Relaxed crystal structures

LiAg3 (Pm-3m), relaxed in r2SCAN:
{"group": "Pm-3m", "cell": {"a": 4.044}, "sites": [["Li", "1a", 0, 0, 0], ["Ag", "3c", 0, 0.5, 0.5]]}

NaAg2 (Fd-3m), relaxed in revTPSS:
{"group": "Fd-3m", "origin": 2, "cell": {"a": 7.87}, "sites": [["Na", "8b", 0.375, 0.375, 0.375], ["Ag", "16c", 0, 0, 0]]}

LiAg6Au (P4/mmm), relaxed in r2SCAN:
{"group": "P4/mmm", "cell": {"a": 4.059, "c": 8.201}, "sites": [["Li", "1a", 0, 0, 0], ["Au", "1c", 0.5, 0.5, 0], ["Ag", "4i", 0, 0.5, 0.2461], ["Ag", "1b", 0, 0, 0.5], ["Ag", "1d", 0.5, 0.5, 0.5]]}

KAg3Au2 (P6/mmm), relaxed in r2SCAN:
{"group": "P6/mmm", "cell": {"a": 5.778, "c": 4.506}, "sites": [["K", "1a", 0, 0, 0], ["Au", "2c", "1/3", "2/3", 0], ["Ag", "3g", 0.5, 0, 0.5]]}

Li2AgAu (Fm-3m), relaxed in PBEsol:
{"group": "Fm-3m", "cell": {"a": 6.156}, "sites": [["Li", "8c", 0.25, 0.25, 0.25], ["Ag", "4a", 0, 0, 0], ["Au", "4b", 0.5, 0.5, 0.5]]}

Na4AgAu (I422), relaxed in r2SCAN:
{"group": "I422", "cell": {"a": 7.371, "c": 5.653}, "sites": [["Ag", "2a", 0, 0, 0], ["Au", "2b", 0, 0, 0.5], ["Na", "8j", 0.1722, 0.6722, 0.25]]}

K4AgAu (I422), relaxed in PBEsol:
{"group": "I422", "cell": {"a": 8.713, "c": 5.781}, "sites": [["Ag", "2a", 0, 0, 0], ["Au", "2b", 0, 0, 0.5], ["K", "8j", 0.1715, 0.6715, 0.25]]}

Li2Ag (P6/mmm), relaxed in PBEsol:
{"group": "P6/mmm", "cell": {"a": 4.427, "c": 2.765}, "sites": [["Ag", "1a", 0, 0, 0], ["Li", "2d", "1/3", "2/3", 0.5]]}

Na4AgAu (P4/mcc), relaxed in r2SCAN:
{"group": "P4/mcc", "cell": {"a": 7.404, "c": 5.619}, "sites": [["Ag", "2a", 0, 0, 0.25], ["Au", "2c", 0.5, 0.5, 0.25], ["Na", "8m", 0.1763, 0.6661, 0]]}

K2AgAu2 (Immm), relaxed in PBEsol:
{"group": "Immm", "cell": {"a": 4.828, "b": 5.467, "c": 10.136}, "sites": [["Au", "4g", 0, 0.2529, 0], ["Ag", "2b", 0, 0.5, 0.5], ["K", "4i", 0, 0, 0.3033]]}

LiAg11Au4 (I4/mmm), relaxed in r2SCAN:
{"group": "I4/mmm", "cell": {"a": 8.185, "c": 8.185}, "sites": [["Li", "2a", 0, 0, 0], ["Au", "8h", 0.2465, 0.2465, 0], ["Ag", "16n", 0, 0.2482, 0.2493], ["Ag", "2b", 0, 0, 0.5], ["Ag", "4c", 0, 0.5, 0]]}
